Relaxed structures from a DFT study of interstitial H in amorphous In-Ga-Zn oxide (In:Ga:Zn = 5:1:3)

They can include metastable forms and reference structures, such as a clean host or a free molecule. Learned potentials proposed many of the starting structures, and made any amorphous part.

A periodic cell (Ga8HIn40O96Zn24, charge +1), relaxed in HSE06:
169
Lattice="12.9703 0 0 0 12.9703 0 0 0 12.9703" pbc="T T T"
In 3.759 5.015 0.121
Ga 4.858 8.301 0.05
O 11.714 9.619 0.064
O 7.625 1.014 0.244
O 3.48 2.842 0.278
O 10.873 3.476 0.275
O 3.509 9.48 0.33
O 12.729 12.208 0.545
In 6.087 2.691 0.611
O 5.477 12.029 0.726
In 9.22 2.232 0.752
Zn 0.881 0.72 0.888
O 9.179 11.312 0.916
O 5.781 4.78 0.971
O 0.975 7.803 1.001
O 9.685 8.02 1.232
In 7.4 12.257 1.435
O 0.817 2.626 1.515
In 7.251 6.268 1.559
O 5.764 7.8 1.619
In 11.024 12.243 1.628
O 12.275 5.695 1.741
Zn 12.186 3.718 1.821
O 9.21 5.423 1.932
In 12.751 9.397 1.863
O 10.365 1.138 2.035
O 2.51 0.433 2.173
O 3.16 5.017 2.189
Zn 3.034 9.401 2.206
O 5.138 1.853 2.293
In 2.905 2.711 2.31
H 7.291 3.876 2.281
In 9.23 9.71 2.33
O 7.76 3.034 2.387
O 1.425 10.425 2.392
In 4.405 12.538 2.372
In 1.256 6.388 2.589
In 10.624 6.854 2.813
O 7.366 10.486 2.874
O 11.103 10.553 2.865
O 2.903 7.625 3.144
Zn 5.854 9.235 3.186
O 7.831 0.231 3.255
In 4.654 6.139 3.251
O 4.33 10.538 3.26
O 12.403 7.92 3.375
In 1.364 12.127 3.429
O 6.758 5.75 3.55
O 12.432 12.874 3.525
O 11.242 3.405 3.569
In 9.261 4.222 3.708
Zn 11.261 1.503 3.802
O 9.192 8.236 3.785
In 6.633 1.802 3.855
O 0.934 4.894 4.002
O 5.158 0.005 4.266
O 2.84 2.729 4.375
O 5.268 7.886 4.518
Zn 12.136 4.789 4.726
O 10.324 5.772 4.655
In 7.807 11.744 4.683
O 8.299 2.985 4.979
Ga 2.307 4.367 5.101
O 3.769 5.524 5.126
Ga 12.724 8.475 5.141
O 0.181 10.274 5.125
In 11.558 11.691 5.075
O 2.55 12.333 5.088
Zn 6.891 6.951 5.177
In 3.144 7.854 5.205
Ga 9.473 8.927 5.432
O 9.64 10.806 5.428
In 4.583 11.166 5.37
In 3.806 1.208 5.453
O 10.837 0.769 5.579
O 1.096 7.378 5.649
O 6.553 10.441 5.634
O 5.726 2.28 5.669
O 11.086 8.288 6.074
O 3.144 9.799 6.091
Zn 9.33 1.9 6.332
Zn 6.986 3.782 6.272
O 8.137 0.068 6.354
O 8.06 8.123 6.368
O 12.207 5.286 6.587
In 1.547 11.213 6.565
O 6.531 5.607 6.653
O 1.805 4.399 6.895
In 10.536 6.434 6.906
O 12.68 12.085 6.969
O 5.002 12.548 6.969
O 2.862 1.244 7.21
O 3.332 7.224 7.196
Ga 7.065 9.547 7.191
In 6.513 0.989 7.255
Zn 11.835 0.99 7.343
In 4.509 5.589 7.303
Zn 9.26 11.91 7.432
O 7.823 2.587 7.589
In 1.297 6.428 7.62
O 10.627 2.717 7.767
Zn 2.594 2.945 7.998
O 4.466 3.699 8.026
In 12.421 3.796 7.995
O 9.208 5.375 8.019
In 3.359 9.111 8.13
O 5.529 9.414 8.09
O 8.538 10.287 8.093
O 0.378 2.004 8.177
O 1.188 8.509 8.248
O 2.659 11.287 8.382
O 10.598 12.731 8.532
In 7.363 6.136 8.604
In 3.854 0.115 8.661
Zn 12.217 11.543 8.761
O 10.985 7.541 8.889
In 9.04 3.393 9.108
O 5.378 6.673 9.095
O 5.806 1.103 9.228
O 12.79 5.473 9.159
In 9.635 9.057 9.344
O 2.474 5.638 9.41
O 7.84 7.906 9.573
O 2.987 1.761 9.832
In 5.339 3.175 9.781
O 7.193 4.325 9.797
In 12.926 8.484 9.845
Zn 5.583 8.609 9.835
O 11.535 10.052 9.797
Zn 11.041 6.006 10.032
O 0.552 12.179 10.148
Ga 10.326 0.476 10.229
In 0.78 1.368 10.156
O 3.617 9.165 10.171
O 8.82 1.519 10.251
Zn 4.011 6.238 10.388
In 2.413 10.903 10.475
O 10.187 4.401 10.638
Ga 1.142 5.298 10.618
O 11.726 1.493 10.684
O 0.485 3.509 10.884
In 7.102 0.711 11.027
O 3.977 12.2 10.986
O 4.85 4.615 11.248
O 0.614 7.065 11.19
O 7.183 11.685 11.328
Zn 11.573 3.222 11.402
O 0.991 9.756 11.371
Zn 7.674 8.064 11.527
O 9.289 9.184 11.487
O 10.441 12.117 11.476
O 5.557 1.957 11.681
Zn 6.762 4.888 11.688
In 12.349 11.192 11.705
In 3.603 1.197 11.788
O 6.012 9.066 11.78
Zn 5.41 11.072 11.937
Zn 8.905 11.084 11.904
O 10.963 6.651 12.05
O 1.584 1.153 12.122
O 3.821 6.976 12.252
Zn 2.069 8.318 12.348
O 1.668 5.115 12.525
O 7.808 6.397 12.465
Ga 10.497 8.351 12.607
Zn 1.393 3.177 12.653
O 8.017 3.645 12.68
In 9.595 5.121 12.68
Zn 12.915 6.414 12.949

A periodic cell (Ga8HIn40O96Zn24, charge +1), relaxed in r2SCAN:
169
Lattice="12.9703 0 0 0 12.9703 0 0 0 12.9703" pbc="T T T"
In 3.593 4.992 0.09
Ga 4.854 8.29 0.056
O 11.622 9.589 0.102
O 7.691 1.003 0.232
O 3.33 2.858 0.267
O 10.834 3.485 0.268
O 3.529 9.513 0.304
H 6.157 5.388 0.631
O 12.793 12.091 0.571
In 6.235 2.755 0.747
O 5.446 12.068 0.705
Zn 0.844 0.688 0.908
In 9.21 2.254 0.897
O 9.211 11.335 0.918
O 0.982 7.808 0.984
O 5.552 4.86 1.176
O 9.394 8.103 1.182
In 7.393 12.251 1.405
O 0.735 2.586 1.526
O 5.779 7.808 1.642
In 11.058 12.259 1.616
O 12.297 5.698 1.747
Zn 12.122 3.707 1.837
In 7.697 6.866 1.774
In 12.805 9.434 1.821
O 9.36 5.527 1.877
O 10.513 1.168 2.022
O 2.507 0.439 2.161
O 3.085 5.001 2.192
Zn 3.085 9.41 2.19
O 5.102 1.877 2.307
In 2.857 2.696 2.322
O 7.793 3.003 2.322
In 9.287 9.805 2.389
O 1.481 10.413 2.428
In 4.429 12.579 2.402
In 1.292 6.366 2.582
In 10.751 6.808 2.9
O 7.357 10.48 2.856
O 11.166 10.583 2.901
In 4.767 6.14 3.117
O 2.971 7.621 3.075
O 7.897 0.222 3.22
Zn 5.857 9.28 3.257
O 4.339 10.551 3.267
O 12.437 7.968 3.363
In 1.382 12.13 3.45
O 11.118 3.454 3.544
O 7.028 5.872 3.538
O 12.466 12.922 3.548
In 8.964 4.334 3.607
O 9.219 8.212 3.745
Zn 11.265 1.561 3.815
In 6.719 1.852 3.818
O 0.887 4.877 4.017
O 5.252 12.952 4.294
O 2.816 2.703 4.397
O 5.32 7.856 4.489
Zn 12.067 4.687 4.741
O 10.251 5.75 4.701
In 7.747 11.772 4.679
O 8.27 3.013 4.995
Ga 2.335 4.39 5.041
O 3.834 5.522 5.013
Ga 12.764 8.511 5.139
O 0.205 10.312 5.135
In 11.551 11.715 5.06
O 2.605 12.344 5.096
Zn 6.919 6.948 5.214
In 3.194 7.817 5.155
Ga 9.485 8.92 5.42
O 9.62 10.797 5.393
In 4.579 11.163 5.395
In 3.847 1.215 5.481
O 10.834 0.794 5.579
O 1.121 7.371 5.587
O 6.547 10.376 5.601
O 5.735 2.27 5.665
O 11.111 8.29 6.043
O 3.139 9.773 6.075
O 8.136 0.07 6.343
Zn 9.327 1.914 6.292
Zn 6.952 3.767 6.291
O 8.094 8.103 6.386
O 12.244 5.261 6.59
O 6.494 5.591 6.639
In 1.567 11.242 6.583
In 10.519 6.408 6.849
O 1.964 4.463 6.867
O 12.691 12.134 6.972
O 5.039 12.512 7.016
O 2.868 1.17 7.25
O 3.325 7.193 7.165
Ga 7.056 9.536 7.187
In 6.52 0.989 7.293
Zn 11.841 1.004 7.346
In 4.438 5.509 7.292
Zn 9.257 11.917 7.414
O 7.844 2.573 7.568
In 1.265 6.416 7.571
O 10.622 2.679 7.779
Zn 2.538 2.9 7.944
O 4.45 3.617 8.019
In 12.352 3.801 8.079
O 9.233 5.37 8.064
In 3.339 9.074 8.115
O 5.521 9.386 8.09
O 8.51 10.306 8.085
O 0.434 2.052 8.159
O 1.152 8.496 8.214
O 2.681 11.25 8.396
O 10.593 12.713 8.524
In 7.333 6.12 8.563
In 3.893 0.081 8.729
Zn 12.215 11.534 8.741
O 10.963 7.55 8.869
In 9.009 3.36 9.116
O 5.342 6.65 9.095
O 12.734 5.506 9.184
O 5.819 1.088 9.287
In 9.604 9.065 9.33
O 2.445 5.633 9.438
O 7.821 7.873 9.576
O 7.123 4.283 9.714
In 12.882 8.451 9.82
Zn 5.559 8.578 9.836
O 11.515 10.062 9.796
O 3.062 1.798 9.901
In 5.171 3.119 9.861
Zn 10.92 6.004 9.987
In 0.799 1.359 10.149
O 0.55 12.164 10.127
Ga 10.311 0.462 10.223
O 8.805 1.499 10.238
O 3.579 9.093 10.176
Zn 3.978 6.269 10.397
In 2.398 10.869 10.49
O 11.719 1.499 10.625
O 10.147 4.388 10.648
Ga 1.082 5.3 10.622
O 0.452 3.487 10.861
O 3.972 12.178 10.985
In 7.086 0.738 11.093
O 0.572 7.071 11.205
O 4.85 4.657 11.31
Zn 11.537 3.194 11.421
O 0.957 9.731 11.389
O 7.16 11.684 11.376
Zn 6.806 4.892 11.518
Zn 7.638 8.023 11.521
O 9.223 9.202 11.459
O 10.44 12.126 11.501
In 12.326 11.161 11.692
O 5.537 1.987 11.803
O 5.992 9.051 11.771
In 3.597 1.159 11.896
Zn 8.89 11.099 11.909
Zn 5.386 11.048 11.957
O 1.544 1.09 12.127
O 10.869 6.667 12.06
O 3.763 6.979 12.284
Zn 2.062 8.304 12.334
O 1.529 5.104 12.544
O 7.921 3.673 12.63
O 7.645 6.393 12.566
Ga 10.387 8.356 12.611
Zn 1.292 3.135 12.662
In 9.523 5.108 12.682
Zn 12.855 6.441 12.953

A periodic cell (Ga8HIn40O96Zn24, charge +1), relaxed in HSE06:
169
Lattice="12.9703 0 0 0 12.9703 0 0 0 12.9703" pbc="T T T"
Ga 4.85 8.294 0.05
In 3.615 5 0.078
O 11.633 9.562 0.112
O 7.693 0.993 0.238
O 3.342 2.87 0.262
O 10.815 3.473 0.279
O 3.512 9.489 0.323
O 12.778 12.116 0.543
H 6.176 5.365 0.607
In 6.252 2.749 0.741
O 5.488 12.023 0.745
Zn 0.872 0.686 0.88
In 9.212 2.233 0.893
O 9.2 11.328 0.923
O 0.973 7.804 0.995
O 5.566 4.833 1.132
O 9.332 8.115 1.164
In 7.413 12.259 1.44
O 0.754 2.592 1.516
O 5.769 7.816 1.635
In 11.062 12.23 1.6
Zn 12.134 3.706 1.826
O 12.3 5.697 1.758
In 7.676 6.851 1.768
In 12.791 9.41 1.85
O 9.352 5.533 1.894
O 10.464 1.11 2.032
O 2.514 0.439 2.162
O 3.112 5.035 2.176
Zn 3.062 9.425 2.206
O 5.121 1.88 2.289
In 2.865 2.709 2.302
O 7.818 2.989 2.324
In 9.283 9.789 2.387
O 1.447 10.424 2.434
In 4.432 12.587 2.386
In 1.307 6.359 2.568
In 10.75 6.792 2.918
O 7.386 10.476 2.894
O 11.159 10.563 2.868
In 4.753 6.178 3.128
O 2.941 7.634 3.105
Zn 5.844 9.301 3.249
O 7.838 0.212 3.264
O 4.327 10.575 3.27
O 12.427 7.952 3.38
In 1.387 12.143 3.443
O 11.138 3.418 3.531
O 6.955 5.905 3.507
In 9.033 4.278 3.591
O 12.462 12.885 3.56
O 9.258 8.201 3.738
Zn 11.255 1.519 3.805
In 6.709 1.87 3.814
O 0.905 4.894 4.009
O 5.168 0.018 4.288
O 2.832 2.738 4.365
O 5.289 7.888 4.496
Zn 12.087 4.668 4.725
O 10.258 5.714 4.684
In 7.79 11.755 4.706
O 8.28 3.013 4.988
Ga 2.341 4.41 5.045
O 3.832 5.542 5.023
In 11.561 11.704 5.083
O 2.56 12.35 5.11
Zn 6.892 6.96 5.199
In 3.179 7.832 5.172
Ga 12.752 8.478 5.16
O 0.174 10.277 5.169
In 3.83 1.245 5.449
Ga 9.491 8.902 5.415
O 9.642 10.776 5.375
In 4.563 11.197 5.39
O 10.833 0.778 5.584
O 1.121 7.368 5.632
O 6.529 10.429 5.617
O 5.742 2.275 5.654
O 11.095 8.239 6.052
O 3.142 9.791 6.081
Zn 9.324 1.907 6.303
Zn 6.974 3.77 6.288
O 8.065 8.131 6.348
O 8.135 0.053 6.375
O 12.221 5.213 6.574
O 6.507 5.6 6.635
In 1.55 11.225 6.575
O 1.945 4.467 6.863
In 10.532 6.367 6.855
O 12.683 12.109 6.982
O 5.033 12.522 7.021
O 2.899 1.231 7.221
O 3.343 7.212 7.173
Ga 7.053 9.55 7.173
In 6.508 0.994 7.275
In 4.472 5.547 7.274
Zn 11.835 0.99 7.352
Zn 9.236 11.92 7.478
O 7.837 2.565 7.573
In 1.304 6.417 7.602
O 10.62 2.682 7.791
Zn 2.568 2.938 7.963
O 4.459 3.678 8.034
O 9.208 5.357 8.023
In 12.364 3.783 8.058
In 3.353 9.099 8.111
O 5.531 9.387 8.087
O 8.528 10.273 8.083
O 0.414 2.032 8.178
O 1.176 8.486 8.238
O 2.661 11.283 8.388
O 10.596 12.718 8.549
In 7.341 6.122 8.561
In 3.872 0.109 8.695
Zn 12.212 11.537 8.765
O 10.968 7.533 8.88
In 9.017 3.364 9.107
O 5.359 6.655 9.094
O 12.743 5.478 9.159
O 5.809 1.112 9.27
In 9.611 9.036 9.335
O 2.432 5.641 9.442
O 7.844 7.846 9.588
O 7.144 4.29 9.71
In 5.226 3.136 9.832
In 12.893 8.458 9.818
Zn 5.559 8.59 9.833
O 11.52 10.042 9.797
O 3.035 1.792 9.868
Zn 10.97 6.009 10.031
Ga 10.314 0.462 10.247
In 0.78 1.36 10.16
O 8.81 1.502 10.243
O 3.59 9.144 10.156
O 0.543 12.165 10.151
Zn 3.989 6.242 10.381
In 2.398 10.891 10.479
O 10.137 4.4 10.649
Ga 1.074 5.3 10.622
O 11.717 1.492 10.663
O 0.437 3.497 10.878
O 3.958 12.198 10.998
In 7.09 0.75 11.084
O 0.516 7.053 11.193
O 4.858 4.64 11.289
O 7.165 11.707 11.335
Zn 11.518 3.202 11.418
O 0.971 9.731 11.371
Zn 6.814 4.88 11.52
Zn 7.638 8.021 11.53
O 9.227 9.199 11.454
O 10.445 12.102 11.493
In 12.326 11.138 11.697
In 3.603 1.198 11.845
O 5.549 1.987 11.795
O 5.991 9.055 11.771
Zn 5.404 11.079 11.947
Zn 8.878 11.098 11.908
O 1.567 1.115 12.112
O 10.847 6.66 12.096
O 3.779 6.977 12.264
Zn 2.059 8.319 12.354
O 1.556 5.117 12.531
O 7.931 3.662 12.637
O 7.642 6.379 12.571
Ga 10.369 8.356 12.625
Zn 1.311 3.151 12.657
In 9.514 5.099 12.699
Zn 12.851 6.445 12.96

A periodic cell (Ga8HIn40O96Zn24, charge -1), relaxed in r2SCAN:
169
Lattice="12.9703 0 0 0 12.9703 0 0 0 12.9703" pbc="T T T"
In 3.691 5.052 0.147
Ga 4.898 8.353 0.052
O 11.721 9.616 0.056
O 7.63 0.943 0.286
O 3.407 2.903 0.302
O 10.82 3.432 0.256
O 3.548 9.553 0.305
O 4.754 12.664 0.304
O 12.792 12.152 0.568
In 6.151 2.876 0.787
H 6.312 10.861 0.76
Zn 0.854 0.735 0.907
In 9.149 2.234 0.907
O 9.233 11.284 0.924
O 0.982 7.797 0.981
O 9.692 8.008 1.216
O 5.593 4.978 1.262
In 7.363 12.147 1.411
O 0.743 2.635 1.495
In 7.295 6.273 1.547
O 5.865 7.87 1.59
In 11.049 12.222 1.614
O 12.267 5.68 1.711
Zn 12.104 3.697 1.81
O 9.255 5.456 1.829
In 12.793 9.398 1.848
O 10.436 1.116 2.04
O 2.444 0.502 2.232
O 3.014 4.995 2.225
Zn 3.106 9.416 2.193
O 7.754 2.99 2.341
In 9.289 9.692 2.341
In 4.402 12.665 2.309
O 5.062 1.97 2.368
In 2.84 2.739 2.35
O 1.479 10.397 2.437
In 1.243 6.37 2.607
In 10.653 6.811 2.806
O 11.167 10.543 2.898
O 7.471 10.401 3.031
O 2.96 7.612 3.068
O 7.798 0.172 3.209
In 4.725 6.008 3.175
Zn 5.915 9.211 3.168
O 4.428 10.58 3.169
O 12.442 7.892 3.364
In 1.373 12.13 3.443
O 11.094 3.431 3.515
O 12.446 12.904 3.544
In 8.936 4.321 3.619
O 7.012 5.737 3.623
Zn 11.231 1.541 3.802
In 6.685 1.839 3.824
O 9.278 8.213 3.8
O 0.851 4.866 4.033
O 5.154 0.023 4.238
O 2.767 2.697 4.443
O 5.33 7.793 4.442
Zn 12.011 4.703 4.698
O 10.224 5.742 4.66
In 7.816 11.734 4.702
O 8.279 2.969 5.001
Ga 2.261 4.363 5.102
O 3.779 5.475 5.077
In 3.21 7.793 5.135
Ga 12.758 8.455 5.13
O 0.202 10.26 5.13
In 11.576 11.7 5.067
O 2.578 12.317 5.107
Zn 6.967 6.948 5.185
In 4.595 11.177 5.318
Ga 9.519 8.935 5.438
In 3.824 1.205 5.503
O 9.674 10.81 5.479
O 10.852 0.792 5.587
O 1.139 7.345 5.593
O 5.733 2.272 5.685
O 6.547 10.421 5.664
O 3.188 9.75 6.012
O 11.132 8.281 6.08
Zn 9.356 1.917 6.308
Zn 6.975 3.765 6.291
O 8.158 0.066 6.353
O 8.107 8.119 6.388
O 12.197 5.273 6.548
In 1.564 11.168 6.562
O 6.536 5.596 6.656
In 10.492 6.405 6.833
O 1.795 4.387 6.914
O 12.703 12.113 6.958
O 5.026 12.547 6.965
O 3.337 7.186 7.152
Ga 7.081 9.546 7.211
In 6.536 0.993 7.292
O 2.875 1.173 7.292
In 4.505 5.548 7.336
Zn 11.857 1.001 7.362
Zn 9.29 11.921 7.433
O 7.877 2.573 7.575
In 1.285 6.429 7.587
O 10.666 2.702 7.772
Zn 2.571 2.9 7.996
O 4.445 3.649 8.027
In 12.453 3.799 7.986
O 9.237 5.372 8.066
In 3.376 9.076 8.073
O 5.537 9.396 8.101
O 8.536 10.315 8.111
O 0.439 2.006 8.197
O 1.163 8.519 8.182
O 2.684 11.199 8.342
O 10.621 12.733 8.544
In 7.357 6.121 8.61
In 3.929 0.068 8.739
Zn 12.254 11.555 8.746
O 11 7.549 8.875
In 9.036 3.374 9.119
O 12.798 5.491 9.145
O 5.366 6.671 9.095
O 5.853 1.117 9.276
In 9.647 9.07 9.345
O 2.495 5.656 9.415
O 7.857 7.904 9.558
O 7.144 4.287 9.741
In 12.919 8.466 9.814
Zn 5.57 8.616 9.847
O 11.553 10.074 9.784
In 5.124 3.13 9.895
O 3.126 1.828 9.953
Zn 11.004 5.992 9.977
O 3.561 9 10.137
O 0.6 12.166 10.122
In 0.879 1.364 10.186
Ga 10.352 0.471 10.255
O 8.868 1.54 10.288
Zn 3.981 6.359 10.42
In 2.443 10.827 10.445
O 10.214 4.375 10.63
Ga 1.141 5.299 10.608
O 11.793 1.45 10.695
O 4.016 12.139 10.755
O 0.494 3.5 10.869
In 7.11 0.814 11.113
O 0.621 7.071 11.177
O 4.84 4.727 11.302
O 7.178 11.744 11.285
Zn 11.585 3.171 11.425
O 0.998 9.734 11.374
Zn 7.67 8.08 11.516
O 9.281 9.21 11.486
O 10.451 12.105 11.499
Zn 6.777 4.891 11.567
O 6.013 9.083 11.726
In 12.375 11.194 11.694
O 5.595 2.108 11.779
Zn 8.868 11.117 11.914
In 3.71 1.057 12.019
O 10.955 6.654 12.003
Zn 5.421 11.202 12.025
O 1.626 1.11 12.15
O 3.783 7.037 12.308
O 7.777 6.391 12.413
Zn 2.088 8.314 12.351
O 1.615 5.129 12.521
Zn 1.415 3.157 12.645
In 9.584 5.101 12.643
Ga 10.498 8.352 12.591
O 7.93 3.682 12.674
Zn 12.907 6.411 12.931

A periodic cell (Ga8HIn40O96Zn24, charge -1), relaxed in HSE06:
169
Lattice="12.9703 0 0 0 12.9703 0 0 0 12.9703" pbc="T T T"
In 3.702 5.051 0.139
Ga 4.897 8.345 0.053
O 11.754 9.608 0.055
O 4.614 12.645 0.242
O 7.647 0.958 0.297
O 3.408 2.912 0.298
O 10.804 3.437 0.262
O 3.539 9.52 0.328
O 12.782 12.183 0.536
In 6.17 2.873 0.779
Zn 0.886 0.739 0.875
In 9.161 2.243 0.915
O 9.241 11.274 0.941
O 0.983 7.792 0.988
H 6.179 11.083 0.987
O 5.597 4.956 1.237
O 9.748 8.02 1.234
O 0.758 2.642 1.485
In 7.27 6.245 1.547
In 7.442 12.197 1.471
O 5.872 7.865 1.582
In 11.073 12.202 1.614
O 12.277 5.678 1.72
Zn 12.113 3.695 1.801
O 9.237 5.468 1.834
In 12.79 9.374 1.868
O 10.404 1.068 2.034
O 2.449 0.506 2.227
O 3.038 5.012 2.216
Zn 3.081 9.421 2.212
O 5.095 1.95 2.332
In 2.85 2.741 2.331
O 7.771 2.982 2.346
In 4.408 12.648 2.256
In 9.309 9.679 2.36
O 1.45 10.408 2.449
In 1.252 6.363 2.603
In 10.659 6.801 2.808
O 11.178 10.529 2.881
O 2.932 7.613 3.095
O 7.517 10.382 3.074
In 4.717 6.018 3.188
Zn 5.918 9.223 3.156
O 4.421 10.58 3.165
O 7.808 0.173 3.287
O 12.449 7.873 3.378
In 1.377 12.152 3.426
O 11.091 3.401 3.492
In 8.949 4.307 3.61
O 6.967 5.733 3.609
O 12.442 12.875 3.555
Zn 11.201 1.509 3.792
In 6.681 1.842 3.817
O 9.313 8.201 3.807
O 0.869 4.872 4.028
O 5.095 0.031 4.196
O 2.795 2.719 4.413
O 5.313 7.799 4.431
O 10.227 5.716 4.634
Zn 12.021 4.665 4.668
In 7.846 11.712 4.739
O 8.281 2.98 4.998
Ga 2.273 4.371 5.1
O 3.786 5.486 5.081
In 3.203 7.795 5.146
Ga 12.751 8.416 5.15
In 11.586 11.69 5.086
O 2.545 12.317 5.106
Zn 6.945 6.949 5.177
O 0.17 10.219 5.165
In 4.582 11.197 5.293
Ga 9.525 8.912 5.447
In 3.817 1.211 5.474
O 9.698 10.787 5.488
O 10.844 0.781 5.588
O 1.142 7.332 5.636
O 5.74 2.256 5.667
O 6.526 10.458 5.683
O 3.196 9.755 6.003
O 11.12 8.221 6.09
Zn 9.345 1.913 6.315
Zn 6.976 3.76 6.291
O 8.155 0.045 6.391
O 8.079 8.142 6.364
O 12.165 5.188 6.522
In 1.549 11.147 6.536
O 6.548 5.602 6.661
In 10.505 6.346 6.814
O 1.817 4.401 6.91
O 5.007 12.57 6.941
O 12.699 12.094 6.956
O 3.367 7.202 7.157
Ga 7.077 9.555 7.207
In 6.528 0.992 7.283
O 2.899 1.23 7.266
In 4.536 5.575 7.327
Zn 11.845 0.989 7.36
Zn 9.282 11.907 7.474
O 7.865 2.567 7.579
In 1.332 6.425 7.616
O 10.653 2.698 7.793
Zn 2.617 2.942 8.013
O 4.484 3.696 8.04
In 12.446 3.78 7.987
O 9.226 5.369 8.043
In 3.391 9.1 8.062
O 5.546 9.402 8.109
O 8.543 10.286 8.125
O 0.417 1.993 8.202
O 1.19 8.499 8.205
O 2.656 11.213 8.305
In 7.366 6.121 8.616
O 10.624 12.732 8.556
In 3.91 0.095 8.701
Zn 12.251 11.556 8.754
O 11.01 7.542 8.893
In 9.032 3.372 9.115
O 12.806 5.477 9.113
O 5.383 6.679 9.104
O 5.854 1.119 9.265
O 2.49 5.651 9.42
In 9.655 9.043 9.354
O 7.88 7.88 9.576
O 7.159 4.294 9.743
In 12.923 8.466 9.805
O 11.558 10.059 9.779
O 3.123 1.862 9.926
In 5.161 3.129 9.884
Zn 5.555 8.629 9.858
Zn 11.031 5.99 9.997
O 3.567 9.055 10.117
O 0.587 12.177 10.13
In 0.853 1.378 10.181
Ga 10.352 0.469 10.263
O 8.861 1.528 10.286
Zn 3.999 6.315 10.412
In 2.42 10.849 10.397
O 10.194 4.385 10.631
Ga 1.131 5.303 10.603
O 11.78 1.454 10.709
O 3.979 12.168 10.683
O 0.469 3.518 10.874
In 7.115 0.815 11.12
O 0.587 7.061 11.163
O 4.852 4.703 11.298
O 1.008 9.74 11.347
O 7.162 11.759 11.35
Zn 11.559 3.178 11.42
Zn 7.668 8.083 11.524
O 9.291 9.203 11.495
O 10.452 12.085 11.48
Zn 6.786 4.889 11.573
O 6.012 9.102 11.745
In 12.377 11.183 11.691
O 5.606 2.099 11.774
Zn 8.87 11.109 11.928
In 3.697 1.088 11.97
O 10.948 6.648 12.024
Zn 5.372 11.244 11.985
O 1.626 1.146 12.117
O 3.802 7.028 12.29
O 7.777 6.394 12.429
Zn 2.09 8.334 12.357
O 1.636 5.139 12.504
Zn 1.421 3.175 12.637
Ga 10.515 8.356 12.597
O 7.937 3.686 12.687
In 9.577 5.109 12.653
Zn 12.915 6.412 12.934
